Relaxed structures from a DFT study of N on O's site next to Y on Hf's site in HfO2 (P21/c); at a 3-fold site of O

They can include metastable forms, forms that only their symmetry keeps from distorting, and reference structures, such as a clean host or a free molecule. Many lattices were held, and may come from another functional. Learned potentials proposed many of the starting structures, and made any amorphous part.

A supercell with the defect (31 Hf, 1 N, 63 O and 1 Y atoms, charge +4), relaxed in r2SCAN:
96
Lattice="1.7293 0 -10.4475 9.3624 0 5.2101 -5.1136 -10.3633 0.0068" pbc="T T T"
Hf -2.639 -10.316 -8.822
O -0.785 -6.196 -8.619
O 4.292 -0.95 -8.564
O 1.107 -8.999 -7.974
O 1.04 -3.844 -7.933
O 1.622 -6.452 -7.713
O 1.505 -1.335 -7.702
O -1.638 -9.283 -7.308
O 3.41 -4.174 -7.082
Hf 5.086 -0.175 -6.767
Hf -0.013 -5.415 -6.738
Hf 5.029 -5.335 -6.743
Hf 2.234 -7.965 -6.308
Hf 2.165 -2.8 -6.283
Hf 7.301 -2.806 -6.315
O -1.23 -6.868 -5.973
O 3.947 -6.898 -6.027
O 3.79 -1.526 -5.923
O 0.647 -9.081 -5.366
O 0.617 -3.928 -5.317
O 5.69 -3.856 -5.336
O 5.892 -9.134 -5.195
O 6.21 -1.239 -5.157
O 1.124 -6.435 -5.126
O 6.157 -6.338 -5.076
O 1.054 -1.272 -5.129
O -2.144 -8.76 -4.427
O 2.969 -8.629 -4.434
O 2.943 -3.457 -4.444
O 8.021 -3.486 -4.431
Hf -0.457 -7.551 -4.171
Hf 4.65 -2.366 -4.167
Hf 4.665 -7.543 -4.103
Hf -0.494 -2.413 -4.134
Hf 9.702 -2.425 -4.14
Hf -3.406 -10.239 -3.824
Hf 1.82 -10.141 -3.798
Hf 1.761 -4.965 -3.701
Hf 6.865 -4.969 -3.68
O 8.618 -0.848 -3.459
O 3.46 -6.051 -3.4
O -1.719 -6.166 -3.345
O 3.455 -0.862 -3.203
O 0.21 -9.036 -2.766
O 5.259 -9.053 -2.68
O 0.128 -3.895 -2.708
O 5.307 -3.849 -2.717
O 5.914 -1.385 -2.572
O 0.668 -6.52 -2.513
O 5.783 -6.524 -2.498
O 0.722 -1.357 -2.478
O 2.425 -9.536 -1.811
O 7.639 -4.343 -1.816
O 2.528 -4.2 -1.839
Hf 4.613 -0.188 -1.638
Hf -0.937 -5.467 -1.522
Hf 4.226 -5.372 -1.538
Hf 9.259 -0.201 -1.527
O -2.545 -9.631 -1.148
Hf 6.434 -7.978 -1.107
Hf 1.381 -7.94 -1.097
Hf 1.151 -2.916 -1.119
Hf 6.466 -2.877 -1.091
O 3.068 -6.886 -0.809
O 8.13 -1.741 -0.805
O -1.932 -7.037 -0.665
O 2.843 -1.263 -0.654
N 2.227 -0.173 -0.363
O -0.178 -9.105 -0.11
O 4.867 -9.115 -0.136
O -0.29 -3.974 -0.109
O 4.827 -3.901 -0.101
O 0.357 -6.4 0.127
O 5.376 -6.439 0.081
O 0.171 -1.362 0.113
O 5.298 -1.298 0.056
O 2.102 -3.406 0.701
O 2.097 -8.631 0.812
O 7.171 -3.488 0.806
Hf 3.791 -7.531 1.071
Hf -1.06 -7.446 1.153
Hf 3.839 -2.425 1.186
Hf 0.944 -10.148 1.533
Hf 5.994 -4.992 1.513
Hf 0.943 -4.882 1.522
O 2.571 -6.026 1.801
O 7.762 -0.869 1.812
O 4.592 -9.093 2.467
O 4.447 -3.805 2.521
O 4.803 -6.389 2.614
O 4.927 -1.297 2.709
O 1.693 -9.477 3.416
O 6.705 -4.391 3.445
Hf 8.483 -0.223 3.707
Y 5.48 -7.735 4.076
O 7.286 -1.737 4.383

A supercell with the defect (31 Hf, 1 N, 63 O and 1 Y atoms, charge +4), relaxed in HSE06:
96
Lattice="1.7293 0 -10.4475 9.3624 0 5.2101 -5.1136 -10.3633 0.0068" pbc="T T T"
Hf -2.645 -10.325 -8.816
O -0.786 -6.198 -8.602
O 4.279 -0.969 -8.549
O 1.117 -8.998 -7.988
O 1.055 -3.843 -7.941
O 1.613 -6.449 -7.708
O 1.494 -1.331 -7.693
O -1.636 -9.279 -7.321
O 3.423 -4.155 -7.101
Hf 5.077 -0.178 -6.771
Hf -0.016 -5.413 -6.739
Hf 5.022 -5.333 -6.742
Hf 2.24 -7.966 -6.311
Hf 2.171 -2.8 -6.283
Hf 7.304 -2.806 -6.315
O -1.239 -6.855 -5.962
O 3.933 -6.874 -6.005
O 3.781 -1.515 -5.904
O 0.661 -9.079 -5.379
O 0.629 -3.925 -5.325
O 5.697 -3.851 -5.341
O 5.904 -9.134 -5.194
O 6.198 -1.24 -5.154
O 1.112 -6.437 -5.121
O 6.152 -6.339 -5.071
O 1.043 -1.276 -5.122
O 2.988 -8.652 -4.461
O 2.955 -3.474 -4.461
O 8.032 -3.505 -4.454
O -2.133 -8.775 -4.45
Hf -0.462 -7.553 -4.176
Hf 4.647 -2.366 -4.169
Hf 4.662 -7.541 -4.102
Hf -0.501 -2.414 -4.137
Hf 9.698 -2.426 -4.141
Hf -3.403 -10.239 -3.834
Hf 1.828 -10.141 -3.806
Hf 1.765 -4.966 -3.702
Hf 6.87 -4.968 -3.679
O 3.446 -6.07 -3.379
O 8.606 -0.868 -3.441
O -1.733 -6.188 -3.328
O 3.45 -0.861 -3.186
O 0.219 -9.043 -2.779
O 5.263 -9.055 -2.683
O 0.138 -3.897 -2.717
O 5.317 -3.853 -2.72
O 5.91 -1.385 -2.57
O 0.654 -6.522 -2.509
O 5.774 -6.522 -2.494
O 0.71 -1.355 -2.47
O 2.531 -4.192 -1.854
O 2.44 -9.513 -1.836
O 7.652 -4.323 -1.835
Hf 4.624 -0.185 -1.646
Hf -0.944 -5.472 -1.525
Hf 4.221 -5.37 -1.538
Hf 9.252 -0.2 -1.527
O -2.533 -9.616 -1.112
Hf 6.438 -7.979 -1.11
Hf 1.39 -7.937 -1.097
Hf 1.146 -2.923 -1.124
Hf 6.468 -2.88 -1.09
O 3.058 -6.865 -0.785
O 8.111 -1.719 -0.782
O -1.95 -7.015 -0.644
O 2.835 -1.232 -0.644
N 2.234 -0.162 -0.363
O -0.157 -9.097 -0.123
O 4.879 -9.116 -0.143
O -0.282 -3.977 -0.12
O 4.838 -3.902 -0.103
O 0.352 -6.402 0.135
O 5.368 -6.444 0.087
O 0.161 -1.367 0.121
O 5.282 -1.298 0.057
O 2.112 -3.415 0.68
O 2.12 -8.652 0.79
O 7.186 -3.512 0.783
Hf 3.79 -7.527 1.072
Hf -1.06 -7.436 1.156
Hf 3.836 -2.425 1.193
Hf 0.95 -10.143 1.53
Hf 5.998 -4.995 1.514
Hf 0.952 -4.879 1.52
O 2.56 -6.04 1.821
O 7.748 -0.89 1.833
O 4.618 -9.09 2.464
O 4.456 -3.803 2.516
O 4.795 -6.383 2.622
O 4.917 -1.293 2.713
O 1.71 -9.455 3.39
O 6.719 -4.371 3.422
Hf 8.478 -0.228 3.707
Y 5.473 -7.73 4.079
O 7.27 -1.715 4.404

A supercell with the defect (31 Hf, 1 N, 63 O and 1 Y atoms, charge +4), relaxed in PBEsol:
96
Lattice="1.7293 0 -10.4475 9.3624 0 5.2101 -5.1136 -10.3633 0.0068" pbc="T T T"
Hf -2.635 -10.313 -8.828
O -0.783 -6.19 -8.619
O 4.288 -0.961 -8.556
O 1.107 -8.998 -7.969
O 1.044 -3.842 -7.933
O 1.626 -6.451 -7.713
O 1.505 -1.337 -7.712
O -1.634 -9.286 -7.309
O 3.415 -4.171 -7.085
Hf 5.088 -0.181 -6.764
Hf -0.01 -5.418 -6.741
Hf 5.03 -5.341 -6.744
Hf 2.23 -7.971 -6.309
Hf 2.164 -2.805 -6.286
Hf 7.301 -2.81 -6.314
O -1.232 -6.868 -5.978
O 3.942 -6.896 -6.024
O 3.787 -1.526 -5.919
O 0.647 -9.082 -5.362
O 0.62 -3.927 -5.318
O 5.692 -3.858 -5.332
O 5.892 -9.132 -5.203
O 6.207 -1.24 -5.156
O 1.121 -6.435 -5.128
O 6.157 -6.34 -5.081
O 1.052 -1.27 -5.139
O -2.142 -8.76 -4.436
O 2.971 -8.631 -4.437
O 2.945 -3.458 -4.445
O 8.025 -3.486 -4.434
Hf -0.457 -7.546 -4.173
Hf 4.651 -2.361 -4.164
Hf 4.666 -7.54 -4.105
Hf -0.491 -2.407 -4.135
Hf 9.706 -2.419 -4.142
Hf -3.41 -10.235 -3.83
Hf 1.815 -10.136 -3.796
Hf 1.759 -4.961 -3.701
Hf 6.863 -4.964 -3.681
O 8.615 -0.847 -3.46
O 3.457 -6.053 -3.398
O -1.722 -6.165 -3.347
O 3.45 -0.854 -3.199
O 0.208 -9.033 -2.763
O 5.264 -9.052 -2.685
O 0.129 -3.895 -2.711
O 5.308 -3.849 -2.716
O 5.91 -1.388 -2.571
O 0.665 -6.521 -2.516
O 5.784 -6.524 -2.502
O 0.723 -1.357 -2.487
O 2.426 -9.538 -1.813
O 7.641 -4.342 -1.819
O 2.53 -4.204 -1.84
Hf 4.609 -0.188 -1.635
Hf -0.936 -5.472 -1.522
Hf 4.229 -5.378 -1.538
Hf 9.262 -0.206 -1.531
O -2.54 -9.617 -1.105
Hf 6.434 -7.985 -1.111
Hf 1.377 -7.944 -1.098
Hf 1.152 -2.918 -1.124
Hf 6.464 -2.881 -1.091
O 3.065 -6.886 -0.808
O 8.127 -1.74 -0.805
O -1.939 -7.033 -0.663
O 2.843 -1.264 -0.645
N 2.222 -0.174 -0.332
O -0.178 -9.101 -0.106
O 4.865 -9.114 -0.14
O -0.289 -3.973 -0.111
O 4.829 -3.903 -0.099
O 0.356 -6.397 0.124
O 5.375 -6.439 0.078
O 0.173 -1.361 0.103
O 5.297 -1.296 0.059
O 2.106 -3.407 0.697
O 2.099 -8.631 0.809
O 7.176 -3.488 0.803
Hf 3.794 -7.527 1.069
Hf -1.057 -7.441 1.154
Hf 3.843 -2.423 1.186
Hf 0.942 -10.143 1.533
Hf 5.993 -4.987 1.512
Hf 0.943 -4.876 1.52
O 2.569 -6.028 1.803
O 7.761 -0.867 1.812
O 4.602 -9.09 2.467
O 4.449 -3.806 2.524
O 4.804 -6.391 2.613
O 4.926 -1.297 2.712
O 1.697 -9.475 3.412
O 6.71 -4.386 3.44
Hf 8.488 -0.225 3.705
Y 5.476 -7.736 4.078
O 7.285 -1.733 4.384

A supercell with the defect (31 Hf, 1 N, 63 O and 1 Y atoms, charge +4), relaxed in RPBE:
96
Lattice="1.7293 0 -10.4475 9.3624 0 5.2101 -5.1136 -10.3633 0.0068" pbc="T T T"
Hf -2.631 -10.302 -8.826
O -0.79 -6.198 -8.643
O 4.289 -0.958 -8.56
O 1.096 -9.004 -7.967
O 1.023 -3.842 -7.927
O 1.634 -6.457 -7.721
O 1.516 -1.336 -7.709
O -1.615 -9.248 -7.34
O 3.4 -4.188 -7.063
Hf 5.089 -0.173 -6.768
Hf -0.009 -5.417 -6.742
Hf 5.034 -5.34 -6.745
Hf 2.231 -7.968 -6.31
Hf 2.159 -2.799 -6.282
Hf 7.303 -2.808 -6.314
O 3.97 -6.933 -6.06
O -1.223 -6.875 -5.986
O 3.779 -1.51 -5.925
O 0.633 -9.082 -5.36
O 0.604 -3.933 -5.31
O 5.678 -3.861 -5.331
O 5.888 -9.125 -5.197
O 6.221 -1.238 -5.167
O 1.138 -6.432 -5.135
O 6.17 -6.338 -5.084
O 1.061 -1.265 -5.136
O -2.141 -8.76 -4.422
O 2.944 -8.593 -4.398
O 8.003 -3.453 -4.398
O 2.929 -3.437 -4.426
Hf -0.452 -7.546 -4.172
Hf 4.65 -2.363 -4.166
Hf 4.67 -7.544 -4.106
Hf -0.49 -2.412 -4.13
Hf 9.708 -2.42 -4.14
Hf -3.402 -10.239 -3.817
Hf 1.815 -10.139 -3.799
Hf 1.758 -4.963 -3.701
Hf 6.859 -4.966 -3.68
O 8.642 -0.809 -3.495
O -1.714 -6.154 -3.36
O 3.478 -6.023 -3.431
O 3.46 -0.865 -3.205
O 0.197 -9.026 -2.761
O 5.252 -9.05 -2.673
O 0.108 -3.897 -2.702
O 5.293 -3.845 -2.711
O 5.93 -1.394 -2.582
O 0.682 -6.519 -2.52
O 5.795 -6.527 -2.505
O 0.74 -1.363 -2.487
O 2.391 -9.58 -1.772
O 7.621 -4.372 -1.79
O 2.524 -4.209 -1.823
Hf 4.622 -0.194 -1.637
Hf -0.941 -5.474 -1.517
Hf 4.228 -5.376 -1.539
Hf 9.259 -0.202 -1.525
O -2.549 -9.627 -1.164
Hf 6.436 -7.981 -1.108
Hf 1.371 -7.942 -1.096
Hf 1.147 -2.917 -1.119
Hf 6.464 -2.881 -1.09
O 3.084 -6.92 -0.842
O 8.156 -1.78 -0.838
O -1.92 -7.077 -0.692
O 2.859 -1.269 -0.655
N 2.233 -0.167 -0.354
O -0.197 -9.118 -0.099
O 4.854 -9.115 -0.129
O -0.306 -3.977 -0.1
O 4.81 -3.905 -0.098
O 0.358 -6.4 0.119
O 5.388 -6.437 0.075
O 0.183 -1.351 0.103
O 5.32 -1.303 0.056
O 2.091 -3.395 0.714
O 2.071 -8.599 0.846
O 7.149 -3.458 0.842
Hf 3.794 -7.538 1.071
Hf -1.068 -7.46 1.15
Hf 3.841 -2.426 1.184
Hf 0.941 -10.154 1.532
Hf 5.989 -4.993 1.513
Hf 0.938 -4.883 1.521
O 2.59 -6.002 1.77
O 7.791 -0.831 1.777
O 4.587 -9.09 2.479
O 4.436 -3.808 2.529
O 4.813 -6.404 2.61
O 4.939 -1.301 2.705
O 1.673 -9.512 3.451
O 6.677 -4.431 3.484
Hf 8.493 -0.215 3.706
Y 5.481 -7.735 4.08
O 7.314 -1.773 4.345
